Relaxed surfaces of Te3Se (C2/m)

Miller indices refer to the conventional cell with roughly a = 7.4 Å, b = 4.5 Å, c = 7.7 Å, beta = 109.7°. A slab's termination, or an adsorbate's site, needn't be the most stable one. Unless it was free, the lattice is the bulk crystal's, which may come from another functional.

A (112) slab (7 Se and 21 Te atoms), relaxed in r2SCAN+rVV10 with the first 12 atoms held:
28
Lattice="4.3673 0 0 -1.6273 11.5064 0 0 0 30.2652" pbc="T T F"
Se 0.575 7.095 11.838
Te -1.309 9.281 12.31
Te 0.816 11.396 13.015
Te 0.201 2.005 13.72
Se 2.684 4.191 14.192
Te 0.8 6.377 14.664
Te 2.925 8.492 15.369
Te 0.683 10.607 16.074
Se 0.426 1.287 16.546
Te 2.909 3.473 17.018
Te 0.667 5.588 17.723
Te 2.792 7.703 18.427
Se 2.662 1.739 7.332
Te 1.063 3.663 7.461
Te 2.858 5.793 8.289
Te 0.52 8.039 8.823
Se -1.263 9.76 9.49
Te 2.607 0.838 9.966
Te 0.617 2.897 10.681
Te 2.703 4.933 11.341
Se 0.612 10.025 18.909
Te 0.475 0.539 19.377
Te 2.674 2.728 20.117
Te 0.146 4.855 20.994
Se 2.89 6.819 21.046
Te 0.776 9.237 21.77
Te 2.608 11.206 22.499
Te 2.51 1.836 22.939

A (001) slab (4 Se and 12 Te atoms), relaxed in r2SCAN+rVV10 with the first 6 atoms held:
16
Lattice="4.3673 0 0 -0.1484 7.4767 0 0 0 28.7505" pbc="T T F"
Te 2.459 1.077 12.632
Te 0.201 4.815 12.632
Se 2.684 3.414 14.375
Se 0.426 7.152 14.375
Te 0.8 2.013 16.119
Te 2.909 5.751 16.119
Se 4.261 4.801 7.501
Te 2.616 3.322 8.837
Te 0.233 7.012 8.802
Te 0.212 2.201 10.722
Te 2.29 5.995 10.867
Te 0.821 4.571 17.884
Te 3.047 0.889 18.028
Te 2.878 3.555 19.949
Te 0.494 7.244 19.913
Se 3.216 5.766 21.25
